Relaxed point defects in InAgMgS3 (Cc)

Each is one defect in a periodic cell, named by the atoms that it adds and removes. Nearby atoms may have rearranged, and its site needn't be the most stable one. Unless it was free, the lattice is the bulk crystal's, which may come from another functional.

One S vacancy (Ag8In8Mg8S23, charge +2), loosely relaxed in r2SCAN:
47
Lattice="0.0008 -7.0713 -6.6581 0.0008 7.0713 -6.6581 12.2485 0 0.0412" pbc="T T T"
S 4.104 -1.177 -10.799
S 6.111 2.432 -10.827
S 8.188 -1.217 -10.661
S 12.131 -1.197 -10.736
In 6.143 -2.37 -9.999
Ag 8.315 1.247 -9.974
Mg 10.129 -2.481 -9.946
Ag 2.047 -2.477 -9.826
Mg 4.582 0.917 -9.808
In 11.24 0.821 -9.714
S 4.124 -5.972 -7.484
S 6.002 -2.391 -7.492
S 10.216 -2.391 -7.503
S 4.121 1.139 -7.492
S 8.144 -5.884 -7.363
S 12.129 -5.918 -7.44
S 12.057 1.145 -7.434
S 8.153 1.24 -7.427
S 10.202 4.633 -7.41
S 5.993 4.702 -7.448
Ag 2.048 -4.621 -7.315
S 2.024 -2.181 -7.315
S 1.992 4.767 -7.312
In 6.123 -4.749 -6.696
Mg 10.109 -4.69 -6.715
Ag 2.002 2.321 -6.657
In 6.128 2.341 -6.657
Ag 8.116 -1.187 -6.612
In 12.165 -1.242 -6.57
Mg 4.066 -1.148 -6.599
Mg 4.007 5.897 -6.594
In 12.17 5.863 -6.618
Mg 10.083 2.367 -6.512
Ag 8.121 5.859 -6.532
S 10.283 -4.461 -4.276
S 4.169 -1.112 -4.17
S 6.023 2.367 -4.159
S 8.159 -1.222 -4.087
S 12.118 -1.178 -4.073
S 2.018 2.254 -4.115
S 10.194 2.336 -4.099
In 6.151 -2.277 -3.28
Mg 4.037 1.17 -3.291
In 12.214 1.198 -3.307
Mg 10.094 -2.279 -3.166
Ag 8.09 1.145 -3.214
Ag 2.077 -1.714 -3.023

One S vacancy (Ag8In8Mg8S23, charge -2), relaxed in r2SCAN:
47
Lattice="0.0008 -7.0713 -6.6581 0.0008 7.0713 -6.6581 12.2485 0 0.0412" pbc="T T T"
S 2.115 2.224 -10.9
S 10.247 2.454 -10.861
S 4.087 -1.171 -10.824
S 12.063 -0.997 -10.757
S 6.052 2.35 -10.814
S 8.141 -1.274 -10.721
Mg 10.203 -2.365 -9.955
In 6.098 -2.333 -10.004
Mg 4.014 1.155 -10.011
Ag 1.826 -2.314 -9.872
Ag 8.288 1.19 -9.922
In 0.078 1.556 -9.447
S 4.072 -5.95 -7.504
S 10.221 -2.461 -7.546
S 5.911 -2.428 -7.482
S 4.164 1.083 -7.537
S 5.975 4.656 -7.5
S 8.157 -5.886 -7.382
S 12.115 -5.94 -7.432
S 8.213 1.158 -7.362
S 10.275 4.449 -7.402
S 1.997 4.79 -7.397
S 1.732 -1.973 -7.35
In 6.102 -4.806 -6.681
Ag 1.931 -4.413 -6.731
Mg 3.869 -1.213 -6.653
Mg 10.411 2.048 -6.654
In 6.175 2.275 -6.694
Mg 10.142 -4.664 -6.594
Ag 8.159 -1.33 -6.597
In 11.848 -0.596 -6.568
Ag 8.207 5.788 -6.623
Mg 3.982 5.9 -6.615
Ag 2.277 2.455 -6.518
In 12.169 5.841 -6.538
S 4.112 -1.126 -4.195
S 5.984 2.358 -4.17
S 10.286 2.405 -4.201
S 8.154 -1.243 -4.025
S 1.971 2.271 -4.03
S 12.138 -1.268 -3.935
In 6.097 -2.336 -3.374
Ag 2.051 -2.522 -3.312
Mg 3.979 1.147 -3.3
In 12.17 1.088 -3.27
Ag 8.199 1.22 -3.28
Mg 10.125 -2.442 -3.21

One S vacancy (Ag8In8Mg8S23, charge +1, atomic moments summing to 0.7 μB), loosely relaxed in r2SCAN:
47
Lattice="0.0008 -7.0713 -6.6581 0.0008 7.0713 -6.6581 12.2485 0 0.0412" pbc="T T T"
S 5.985 2.482 -10.859
S 4.101 -1.19 -10.796
S 12.206 -1.222 -10.794
S 8.172 -1.211 -10.653
In 6.15 -2.374 -10.013
Mg 10.195 -2.436 -9.988
Ag 8.144 1.351 -10.045
Ag 1.998 -2.43 -9.787
Mg 4.549 0.907 -9.801
In 10.887 0.62 -9.549
S 4.129 -5.974 -7.473
S 12.108 -5.955 -7.466
S 6.025 -2.376 -7.497
S 10.265 -2.417 -7.528
S 4.14 1.142 -7.48
S 8.158 -5.873 -7.353
S 12.158 1.18 -7.379
S 8.17 1.268 -7.449
S 10.222 4.624 -7.43
S 6.015 4.704 -7.444
S 2.044 4.761 -7.381
Ag 2.008 -4.66 -7.319
S 2.037 -2.214 -7.263
In 6.133 -4.737 -6.719
Mg 10.136 -4.684 -6.651
Ag 8.189 -1.168 -6.649
In 12.179 -1.185 -6.586
Mg 4.074 -1.15 -6.608
In 6.154 2.334 -6.64
Ag 2.036 2.35 -6.592
In 12.213 5.82 -6.612
Mg 4.019 5.889 -6.593
Mg 10.153 2.351 -6.532
Ag 8.161 5.855 -6.517
S 10.318 -4.472 -4.267
S 4.187 -1.087 -4.18
S 8.171 -1.219 -4.102
S 12.099 -1.171 -4.084
S 2.019 2.266 -4.055
S 6.01 2.353 -4.141
S 10.172 2.358 -4.11
In 6.162 -2.248 -3.276
Mg 4.021 1.169 -3.271
In 12.188 1.2 -3.323
Mg 10.099 -2.338 -3.196
Ag 8.095 1.143 -3.207
Ag 2.063 -1.71 -3.094

One S vacancy (Ag8In8Mg8S23, charge -1, atomic moments summing to 0.6 μB), relaxed in r2SCAN:
47
Lattice="0.0008 -7.0713 -6.6581 0.0008 7.0713 -6.6581 12.2485 0 0.0412" pbc="T T T"
S 4.088 -1.146 -10.826
S 12.075 -1.135 -10.802
S 5.994 2.362 -10.805
S 10.25 2.408 -10.815
S 8.137 -1.279 -10.732
S 1.974 2.203 -10.732
In 6.086 -2.328 -9.993
Mg 3.974 1.161 -9.975
Ag 8.199 1.175 -9.958
Mg 10.149 -2.396 -9.939
Ag 1.929 -2.294 -9.845
In 12.187 1.214 -9.571
S 4.06 -5.925 -7.461
S 5.941 -2.413 -7.472
S 10.281 -2.405 -7.521
S 4.155 1.092 -7.508
S 10.298 4.485 -7.477
S 5.995 4.668 -7.477
S 2.017 4.786 -7.452
S 8.184 -5.851 -7.354
S 12.12 -5.942 -7.442
S 8.186 1.162 -7.387
S 1.81 -2.067 -7.329
In 12.014 -0.602 -6.761
In 6.11 -4.791 -6.669
In 6.161 2.288 -6.671
Mg 10.176 -4.641 -6.578
Ag 1.936 -4.507 -6.604
Ag 8.175 -1.315 -6.599
Mg 3.917 -1.199 -6.62
Mg 10.244 2.177 -6.615
Ag 8.223 5.809 -6.633
In 12.203 5.834 -6.604
Mg 3.991 5.908 -6.621
Ag 2.391 2.545 -6.429
S 4.109 -1.126 -4.164
S 5.986 2.362 -4.151
S 10.256 2.387 -4.184
S 12.111 -1.181 -4.114
S 8.154 -1.252 -4.036
S 1.995 2.297 -3.985
Ag 1.983 -2.435 -3.38
Mg 10.156 -2.416 -3.282
In 6.101 -2.334 -3.349
Mg 3.991 1.147 -3.262
In 12.192 1.125 -3.284
Ag 8.168 1.194 -3.245

One In vacancy (Ag8In7Mg8S24, charge -3), relaxed in r2SCAN:
47
Lattice="0.0008 -7.0713 -6.6581 0.0008 7.0713 -6.6581 12.2485 0 0.0412" pbc="T T T"
S 4.116 -1.099 -10.792
S 12.079 -1.049 -10.795
S 5.997 2.375 -10.767
S 10.295 2.426 -10.813
S 8.153 -1.229 -10.655
S 1.875 2.145 -10.634
Ag 1.844 -2.272 -9.967
In 6.1 -2.283 -9.973
Mg 10.246 -2.329 -9.973
Mg 3.883 1.249 -9.97
Ag 8.313 1.28 -9.932
S 4.13 -5.956 -7.485
S 12.11 -5.936 -7.488
S 10.268 -2.447 -7.509
S 4.102 1.118 -7.481
S 12.102 1.132 -7.489
S 10.228 4.641 -7.486
S 5.977 4.689 -7.46
S 8.157 -5.816 -7.357
S 5.986 -2.385 -7.441
S 2.004 -2.314 -7.395
S 2.023 4.815 -7.418
S 8.14 1.234 -7.347
In 12.216 -1.111 -6.654
In 6.088 2.297 -6.661
In 6.107 -4.765 -6.619
Mg 3.956 -1.171 -6.622
Ag 8.22 -1.222 -6.569
Ag 1.875 2.343 -6.641
Mg 10.224 2.327 -6.638
Mg 3.966 5.913 -6.576
Ag 8.178 5.872 -6.553
Mg 10.173 -4.685 -6.484
In 12.208 5.844 -6.527
Ag 1.994 -4.712 -6.407
S 4.132 -1.087 -4.167
S 10.218 2.425 -4.161
S 12.148 -1.177 -4.108
S 5.97 2.407 -4.132
S 8.158 -1.221 -4.003
S 2.021 2.299 -4.05
Ag 2.089 -2.58 -3.342
Mg 10.166 -2.482 -3.303
In 6.104 -2.319 -3.336
Mg 3.984 1.178 -3.267
In 12.203 1.184 -3.321
Ag 8.143 1.225 -3.242

One In vacancy (Ag8In7Mg8S24, charge -2, atomic moments summing to 0.7 μB), relaxed in r2SCAN:
47
Lattice="0.0008 -7.0713 -6.6581 0.0008 7.0713 -6.6581 12.2485 0 0.0412" pbc="T T T"
S 4.094 -1.134 -10.767
S 12.116 -1.007 -10.789
S 2.042 2.337 -10.818
S 5.984 2.365 -10.751
S 10.327 2.425 -10.815
S 8.155 -1.217 -10.648
In 6.115 -2.297 -9.961
Mg 10.262 -2.301 -9.983
Ag 1.818 -2.313 -9.949
Mg 3.928 1.176 -9.924
Ag 8.321 1.304 -9.931
S 12.069 -5.964 -7.505
S 10.266 -2.443 -7.518
S 4.082 1.117 -7.461
S 12.126 1.139 -7.528
S 10.222 4.634 -7.489
S 4.112 -5.973 -7.448
S 8.152 -5.826 -7.356
S 5.981 -2.398 -7.431
S 1.996 -2.316 -7.372
S 8.14 1.227 -7.356
S 5.984 4.68 -7.443
S 2.017 4.797 -7.389
In 12.192 -1.101 -6.666
Mg 10.23 2.317 -6.654
In 6.111 -4.772 -6.611
Ag 1.908 -4.747 -6.607
Mg 3.968 -1.179 -6.607
Ag 8.216 -1.224 -6.576
Ag 1.859 2.33 -6.59
In 6.095 2.29 -6.648
Mg 3.98 5.884 -6.557
Mg 10.156 -4.678 -6.498
In 12.187 5.82 -6.521
Ag 8.184 5.87 -6.538
S 10.223 2.445 -4.176
S 12.128 -1.173 -4.124
S 4.118 -1.113 -4.142
S 5.968 2.395 -4.12
S 8.148 -1.219 -4.012
S 2.024 2.285 -4.022
Ag 2.068 -2.46 -3.269
Mg 10.147 -2.471 -3.304
In 6.116 -2.325 -3.31
In 12.186 1.19 -3.343
Mg 3.988 1.165 -3.241
Ag 8.16 1.229 -3.241

One interstitial S atom (Ag8In8Mg8S25, charge -2), loosely relaxed in r2SCAN:
49
Lattice="0.0008 -7.0713 -6.6581 0.0008 7.0713 -6.6581 12.2485 0 0.0412" pbc="T T T"
S 10.753 -0.221 -11.889
S 4.056 -1.148 -10.799
S 1.884 2.198 -10.673
S 5.918 2.391 -10.749
S 10.148 2.633 -10.723
S 8.051 -1.261 -10.581
In 12.05 1.014 -10.02
In 6.024 -2.334 -9.911
Mg 10.264 -2.185 -9.917
Mg 3.905 1.134 -9.94
Ag 8.173 1.235 -9.933
S 0.315 -1.442 -9.631
Ag 2.48 -2.794 -9.473
S 10.152 4.634 -7.763
S 4.121 -6.018 -7.453
S 4.086 1.058 -7.491
S 1.966 4.83 -7.488
S 8.068 -5.872 -7.382
S 10.124 -2.673 -7.409
S 5.978 -2.402 -7.394
S 8.084 1.191 -7.357
S 12.009 1.202 -7.425
S 5.972 4.649 -7.403
In 12.226 -1.344 -7.053
S 2.179 -2.511 -6.966
In 12.12 5.945 -6.984
Ag 1.927 2.375 -6.823
Mg 10.054 2.447 -6.73
In 6.08 -4.767 -6.606
Ag 8.228 -1.267 -6.581
In 6.055 2.276 -6.627
Mg 3.956 5.851 -6.587
Ag 1.902 -5.038 -6.538
Mg 10.186 -5.025 -6.452
Mg 4.043 -1.171 -6.477
Ag 8.278 5.842 -6.482
S 12.076 -1.041 -4.39
S 2.166 2.263 -4.262
S 10.224 2.627 -4.302
S 8.008 -1.053 -4.054
S 5.963 2.378 -4.11
S 4.083 -1.144 -4.038
In 12.233 1.334 -3.673
Mg 10.08 -2.147 -3.499
Ag 1.812 -2.366 -3.442
In 6.101 -2.311 -3.257
Mg 4.005 1.136 -3.23
Ag 8.264 1.398 -3.233
S 12.166 1.242 -1.208

One interstitial S atom (Ag8In8Mg8S25, charge -1, atomic moments summing to 0.7 μB), loosely relaxed in r2SCAN:
49
Lattice="0.0008 -7.0713 -6.6581 0.0008 7.0713 -6.6581 12.2485 0 0.0412" pbc="T T T"
S 10.87 -0.422 -11.727
S 4.045 -1.15 -10.81
S 5.94 2.38 -10.76
S 1.929 2.244 -10.713
S 10.16 2.583 -10.748
S 8.047 -1.275 -10.592
Mg 3.929 1.138 -9.953
In 12.104 1.148 -9.975
In 6.013 -2.347 -9.939
Mg 10.223 -2.24 -9.895
Ag 8.152 1.208 -9.922
S 0.331 -1.385 -9.713
Ag 2.401 -2.764 -9.532
S 10.157 4.637 -7.749
S 4.124 -6.006 -7.466
S 4.091 1.07 -7.507
S 2.004 4.799 -7.488
S 8.113 -5.872 -7.371
S 10.111 -2.612 -7.416
S 5.941 -2.424 -7.424
S 8.093 1.198 -7.361
S 12.02 1.247 -7.413
S 6.008 4.666 -7.414
S 2.076 -2.433 -7.079
In 12.14 -1.251 -6.985
In 12.158 5.882 -6.985
Ag 1.972 2.364 -6.773
Mg 10.035 2.457 -6.69
Ag 1.936 -4.961 -6.58
In 6.096 -4.778 -6.611
Ag 8.143 -1.259 -6.599
In 6.061 2.287 -6.64
Mg 3.987 5.86 -6.596
Mg 10.187 -4.959 -6.478
Mg 4.019 -1.163 -6.523
Ag 8.304 5.872 -6.477
S 12.068 -1.056 -4.356
S 10.219 2.589 -4.261
S 2.131 2.235 -4.218
S 4.079 -1.162 -4.087
S 8.014 -1.087 -4.068
S 5.961 2.365 -4.123
In 12.211 1.306 -3.595
Mg 10.068 -2.186 -3.493
Ag 1.837 -2.335 -3.43
In 6.093 -2.323 -3.271
Mg 4.016 1.109 -3.248
Ag 8.231 1.348 -3.239
S 12.142 1.205 -1.115

One interstitial Ag atom (Ag9In8Mg8S24, charge +1), relaxed in r2SCAN:
49
Lattice="0.0008 -7.0713 -6.6581 0.0008 7.0713 -6.6581 12.2485 0 0.0412" pbc="T T T"
S 11.883 -1.061 -10.9
S 4.209 -1.035 -10.903
S 6.008 2.398 -10.774
S 10.199 2.388 -10.809
S 8.13 -1.228 -10.701
S 2.022 2.26 -10.7
In 6.132 -2.329 -9.959
Mg 10.049 -2.417 -9.916
Mg 4.038 1.213 -9.905
Ag 8.127 1.186 -9.879
In 12.202 1.261 -9.948
Ag 2.795 -1.798 -9.171
S 12.052 -5.903 -7.496
S 10.177 -2.453 -7.485
S 5.927 -2.395 -7.452
S 4.076 1.09 -7.462
S 12.076 1.116 -7.451
S 10.108 4.598 -7.508
S 4.095 -5.955 -7.45
S 8.106 -5.851 -7.367
S 8.093 1.19 -7.358
S 5.941 4.661 -7.443
S 1.909 4.791 -7.404
S 1.981 -2.373 -7.054
In 12.052 5.87 -6.772
Ag 1.972 2.368 -6.678
Mg 3.937 5.883 -6.694
Ag 1.954 -4.914 -6.575
In 6.085 -4.755 -6.618
Mg 10.071 -4.719 -6.585
Ag 8.08 -1.241 -6.581
In 12.109 -1.232 -6.615
In 6.071 2.3 -6.641
Mg 10.069 2.328 -6.618
Ag 8.06 5.872 -6.571
Mg 4.014 -1.138 -6.454
Ag 1.13 4.152 -4.35
S 10.205 2.403 -4.178
S 8.113 -1.214 -4.053
S 12.036 -1.247 -4.102
S 2.008 1.966 -4.126
S 5.982 2.398 -4.126
S 4.111 -1.127 -4.042
Ag 1.99 -2.369 -3.314
Mg 10.029 -2.424 -3.286
In 6.117 -2.326 -3.284
In 12.103 1.104 -3.327
Mg 4.087 1.146 -3.205
Ag 8.119 1.201 -3.234

One interstitial Mg atom (Ag8In8Mg9S24, charge +2), relaxed in r2SCAN:
49
Lattice="0.0008 -7.0713 -6.6581 0.0008 7.0713 -6.6581 12.2485 0 0.0412" pbc="T T T"
S 4.108 -1.111 -10.868
S 12.093 -1.124 -10.84
S 2.029 2.338 -10.818
S 5.983 2.403 -10.741
S 10.242 2.434 -10.734
S 8.134 -1.229 -10.523
In 0.028 1.228 -10.057
Ag 1.985 -2.257 -9.982
In 6.042 -2.308 -9.976
Mg 3.953 1.166 -10.005
Mg 10.166 -2.367 -9.926
Ag 8.148 1.23 -9.906
S 4.018 1.127 -7.565
S 4.11 -5.927 -7.537
S 12.109 -5.865 -7.514
S 5.951 -2.372 -7.465
S 10.267 -2.402 -7.485
S 2.019 -2.284 -7.462
S 12.142 1.178 -7.514
S 2.015 4.808 -7.457
S 6 4.8 -7.528
S 10.211 4.798 -7.546
S 8.101 1.375 -7.171
Ag 8.142 -1.168 -6.993
S 8.158 -5.78 -6.948
In 5.882 2.445 -6.791
Mg 10.265 2.523 -6.755
Ag 2.006 -4.702 -6.688
In 0.012 -1.175 -6.734
Mg 3.954 -1.14 -6.656
In 0.006 5.928 -6.721
In 6.006 -4.712 -6.613
Ag 1.974 2.41 -6.623
Mg 3.962 5.954 -6.643
Mg 10.232 -4.628 -6.522
Ag 8.14 5.707 -6.329
Mg 8.14 1.196 -4.681
S 10.22 2.437 -4.262
S 8.127 -1.294 -4.201
S 12.134 -1.094 -4.186
S 4.054 -1.041 -4.219
S 5.988 2.388 -4.232
S 2.006 2.376 -4.104
In 5.949 -2.3 -3.389
In 12.246 1.247 -3.355
Mg 10.23 -2.353 -3.333
Ag 1.99 -2.338 -3.324
Mg 3.952 1.217 -3.31
Ag 8.2 -0.044 -2.188

One interstitial Mg atom (Ag8In8Mg9S24, charge +1, atomic moments summing to 0.6 μB), loosely relaxed in r2SCAN:
49
Lattice="0.0008 -7.0713 -6.6581 0.0008 7.0713 -6.6581 12.2485 0 0.0412" pbc="T T T"
S 4.104 -1.11 -10.875
S 12.094 -1.125 -10.835
S 2.027 2.341 -10.817
S 5.973 2.399 -10.732
S 10.244 2.435 -10.735
S 8.143 -1.219 -10.518
Ag 1.987 -2.256 -9.986
In 6.046 -2.318 -9.972
In 0.029 1.229 -10.048
Mg 3.951 1.161 -10.008
Mg 10.164 -2.367 -9.932
Ag 8.137 1.242 -9.9
S 3.985 1.108 -7.583
S 4.093 -5.93 -7.543
S 12.104 -5.869 -7.503
S 5.949 -2.357 -7.451
S 10.283 -2.414 -7.498
S 2.013 -2.297 -7.466
S 12.144 1.181 -7.503
S 2.027 4.805 -7.453
S 6.01 4.828 -7.512
S 10.212 4.793 -7.546
S 8.121 1.376 -7.172
S 8.163 -5.762 -6.973
Ag 8.154 -1.169 -7.013
In 5.863 2.449 -6.774
Mg 10.264 2.521 -6.751
Ag 2.002 -4.71 -6.687
In 0.015 -1.177 -6.729
Mg 3.944 -1.14 -6.667
In 0.01 5.918 -6.72
In 5.998 -4.711 -6.603
Ag 1.979 2.405 -6.621
Mg 3.975 5.957 -6.645
Mg 10.228 -4.628 -6.519
Ag 8.137 5.734 -6.328
Mg 8.14 1.181 -4.695
S 10.22 2.441 -4.263
S 8.16 -1.301 -4.238
S 12.134 -1.094 -4.179
S 4.017 -1.032 -4.242
S 6.002 2.36 -4.183
S 2.008 2.378 -4.1
In 5.948 -2.272 -3.387
Mg 10.228 -2.351 -3.332
Ag 1.985 -2.335 -3.321
Mg 3.956 1.209 -3.311
In 12.245 1.252 -3.348
Ag 8.214 -0.06 -2.204

One interstitial In atom (Ag8In9Mg8S24, charge +3), loosely relaxed in r2SCAN:
49
Lattice="0.0008 -7.0713 -6.6581 0.0008 7.0713 -6.6581 12.2485 0 0.0412" pbc="T T T"
S 4.083 -1.111 -10.879
S 12.096 -1.117 -10.839
S 2.023 2.365 -10.826
S 5.973 2.398 -10.749
S 10.248 2.438 -10.711
S 8.131 -1.264 -10.492
Ag 8.142 1.204 -10.168
In 0.05 1.225 -10.054
Ag 1.966 -2.252 -9.97
Mg 3.926 1.167 -10.026
In 6.001 -2.257 -9.941
Mg 10.195 -2.327 -9.879
S 4.018 1.117 -7.587
S 4.093 -5.944 -7.529
S 12.11 -5.869 -7.496
S 10.294 -2.41 -7.46
S 2.024 -2.288 -7.464
S 12.152 1.182 -7.516
S 2.002 4.787 -7.457
S 6.014 4.807 -7.538
S 10.178 4.833 -7.542
S 5.936 -2.375 -7.448
Ag 8.149 -1.231 -7.103
S 8.102 1.328 -7.052
S 8.155 -5.766 -6.984
In 5.867 2.447 -6.843
Mg 10.278 2.538 -6.819
Ag 2.003 -4.694 -6.686
In 0.034 -1.163 -6.727
Mg 3.942 -1.138 -6.652
In 0.008 5.923 -6.716
Mg 3.946 5.933 -6.652
In 5.981 -4.723 -6.624
Ag 1.99 2.388 -6.627
Mg 10.243 -4.629 -6.5
Ag 8.114 5.741 -6.292
In 8.16 1.247 -4.519
S 10.286 2.485 -4.287
S 8.13 -1.331 -4.217
S 12.141 -1.076 -4.182
S 4.044 -1.026 -4.221
S 5.961 2.423 -4.247
S 2.017 2.396 -4.113
In 5.903 -2.312 -3.394
In 0.057 1.229 -3.355
Mg 10.276 -2.354 -3.319
Ag 1.989 -2.324 -3.314
Mg 3.924 1.206 -3.286
Ag 8.221 -0.124 -2.16

One interstitial In atom (Ag8In9Mg8S24, charge +1), relaxed in r2SCAN:
49
Lattice="0.0008 -7.0713 -6.6581 0.0008 7.0713 -6.6581 12.2485 0 0.0412" pbc="T T T"
In 9.37 -0.306 -12.192
S 4.106 -1.147 -10.808
S 6.026 2.273 -10.757
S 10.278 2.365 -10.762
S 12.159 -1.23 -10.696
S 2.054 2.253 -10.7
S 8.107 -1.353 -10.213
In 0.038 1.158 -9.952
Ag 2.04 -2.368 -9.873
In 5.953 -2.424 -9.868
Mg 4.006 1.107 -9.893
Ag 8.187 1.215 -9.771
Mg 10.207 -2.482 -9.716
S 10.308 4.575 -7.573
S 4.11 -6.016 -7.468
S 12.208 -5.919 -7.456
S 8.136 -5.559 -7.485
S 4.136 1.111 -7.463
S 6.01 4.678 -7.478
S 5.918 -2.398 -7.355
S 2.066 -2.32 -7.355
S 12.161 1.149 -7.414
S 2.03 4.746 -7.353
S 10.29 -2.384 -7.306
S 8.169 1.245 -7.246
Ag 8.091 -1.215 -6.651
In 6.009 -4.76 -6.603
Ag 2.063 -4.736 -6.569
Mg 10.269 -4.666 -6.576
In 0.068 -1.194 -6.627
Ag 2.052 2.325 -6.581
In 6.1 2.325 -6.623
Mg 10.181 2.352 -6.56
In 0.006 5.853 -6.648
Mg 4.014 5.859 -6.589
Mg 3.977 -1.136 -6.539
S 4.056 -1.164 -4.11
S 12.171 -1.141 -4.09
S 2.096 2.296 -4.054
S 5.989 2.335 -4.109
S 10.305 2.409 -4.117
S 8.111 -1.346 -4.033
In 6.002 -2.425 -3.358
Mg 10.206 -2.402 -3.358
Ag 8.192 1.162 -3.433
In 0.062 1.219 -3.343
Ag 1.976 -2.419 -3.219
Mg 4.019 1.11 -3.249
Ag 8.158 -1.006 -1.344

One interstitial In atom (Ag8In9Mg8S24, charge +2, atomic moments summing to 0.7 μB), relaxed in r2SCAN:
49
Lattice="0.0008 -7.0713 -6.6581 0.0008 7.0713 -6.6581 12.2485 0 0.0412" pbc="T T T"
S 4.048 -1.095 -10.866
S 12.131 -1.106 -10.842
S 5.947 2.305 -10.766
S 2.034 2.412 -10.806
S 10.265 2.379 -10.756
S 8.113 -1.215 -10.526
In 0.071 1.23 -10.078
Ag 1.971 -2.311 -9.97
Mg 3.904 1.163 -10.005
Mg 10.18 -2.258 -9.891
In 5.998 -2.233 -9.947
Ag 8.149 1.244 -9.919
S 4.023 1.106 -7.569
S 10.193 4.838 -7.561
S 4.089 -5.938 -7.528
S 12.105 -5.853 -7.519
S 10.241 -2.377 -7.465
S 2.008 -2.288 -7.455
S 12.159 1.175 -7.54
S 1.994 4.8 -7.457
S 5.97 4.792 -7.534
S 5.958 -2.37 -7.448
S 8.111 1.389 -7.188
S 8.155 -5.795 -7.053
Ag 8.126 -1.14 -6.794
In 5.877 2.441 -6.8
Mg 10.285 2.544 -6.843
Ag 1.993 -4.703 -6.668
In 0.004 -1.171 -6.735
In 12.244 5.935 -6.681
In 6.008 -4.734 -6.635
Mg 3.952 -1.155 -6.649
Ag 1.981 2.394 -6.638
Mg 3.94 5.942 -6.638
Mg 10.208 -4.627 -6.543
Ag 8.092 5.742 -6.325
In 8.237 1.296 -4.47
S 10.458 2.649 -4.368
S 5.869 2.508 -4.261
S 8.119 -1.64 -4.196
S 4.073 -1.059 -4.219
S 12.1 -1.05 -4.193
S 2.07 2.355 -4.122
In 5.9 -2.411 -3.388
In 0.051 1.281 -3.389
Mg 10.284 -2.426 -3.33
Ag 1.958 -2.249 -3.317
Mg 3.976 1.185 -3.291
Ag 8.202 -0.206 -2.235

S in place of one Ag atom (Ag7In8Mg8S25, charge +1), loosely relaxed in r2SCAN:
48
Lattice="0.0008 -7.0713 -6.6581 0.0008 7.0713 -6.6581 12.2485 0 0.0412" pbc="T T T"
S 4.049 -1.162 -10.776
S 6.046 2.399 -10.85
S 1.988 2.549 -10.783
S 10.186 2.455 -10.828
S 8.154 -1.241 -10.748
S 12.224 -1.138 -10.727
Mg 4.095 1.17 -10.09
Mg 10.149 -2.351 -9.978
In 6.118 -2.337 -10.033
In 12.121 1.249 -10.015
Ag 8.136 1.165 -9.907
Ag 2.069 -2.482 -9.752
S 4.079 1.073 -7.617
S 11.986 -6.099 -7.48
S 6.037 -2.459 -7.524
S 10.25 -2.454 -7.529
S 12.183 1.188 -7.498
S 6.006 4.636 -7.484
S 4.146 -6.031 -7.45
S 8.195 -5.868 -7.422
S 8.138 1.163 -7.376
S 10.239 4.579 -7.449
S 2.06 4.699 -7.352
S 2.004 -2.305 -7.107
In 6.131 -4.847 -6.716
In 6.083 2.268 -6.707
Mg 10.141 -4.728 -6.616
Ag 8.138 -1.273 -6.581
Mg 4.206 -1.144 -6.612
In 12.058 -1.13 -6.603
Mg 10.107 2.316 -6.604
In 12.239 5.736 -6.611
Mg 4.042 5.866 -6.594
Ag 8.14 5.857 -6.632
Ag 2.104 2.296 -6.504
S 1.507 -4.188 -6.205
S 4.165 -1.105 -4.192
S 5.972 2.373 -4.193
S 10.266 2.433 -4.171
S 8.163 -1.213 -4.052
S 12.092 -1.155 -4.124
S 2.038 2.242 -3.988
In 6.139 -2.32 -3.329
Ag 8.138 1.25 -3.298
In 12.199 1.204 -3.281
Mg 10.103 -2.352 -3.221
Ag 2.047 -2.039 -3.157
Mg 4.054 1.135 -3.201

S in place of one Mg atom (Ag8In8Mg7S25, charge +2), relaxed in r2SCAN:
48
Lattice="0.0008 -7.0713 -6.6581 0.0008 7.0713 -6.6581 12.2485 0 0.0412" pbc="T T T"
S 12.083 -1.168 -10.804
S 4.067 -1.094 -10.805
S 2 2.298 -10.782
S 5.98 2.421 -10.743
S 10.114 2.452 -10.741
S 8.112 -1.191 -10.642
Mg 10.098 -2.414 -10.088
In 12.2 1.212 -10.075
Ag 1.977 -2.35 -9.978
In 6.036 -2.295 -9.995
Mg 3.955 1.177 -9.922
Ag 8.152 1.245 -9.871
S 0.119 -6.025 -7.533
S 4.309 -6.016 -7.522
S 5.952 -2.295 -7.46
S 12.074 1.039 -7.542
S 4.113 1.103 -7.489
S 10.296 4.599 -7.475
S 1.988 -2.391 -7.434
S 9.961 -2.411 -7.415
S 8.159 1.267 -7.374
S 2.075 4.656 -7.392
S 6.007 4.686 -7.431
S 8.365 -5.428 -7.331
S 10.009 -4.411 -6.757
Ag 2.199 -4.836 -6.66
In 0.057 5.794 -6.704
In 0.021 -1.264 -6.65
Mg 3.908 -1.159 -6.6
Ag 1.943 2.211 -6.641
In 6.073 2.306 -6.639
Mg 10.196 2.324 -6.593
Mg 3.996 5.867 -6.577
In 5.996 -4.571 -6.544
Ag 7.954 -1.03 -6.418
Ag 8.209 5.383 -6.398
S 4.067 -1.108 -4.156
S 12.115 -1.199 -4.14
S 2.077 2.307 -4.117
S 6.06 2.396 -4.112
S 10.311 2.362 -4.142
S 8.11 -1.147 -3.923
Ag 2.005 -2.375 -3.256
In 6.037 -2.267 -3.277
In 0.093 1.17 -3.346
Mg 4.042 1.183 -3.312
Mg 10.113 -2.313 -3.234
Ag 8.219 1.263 -3.206
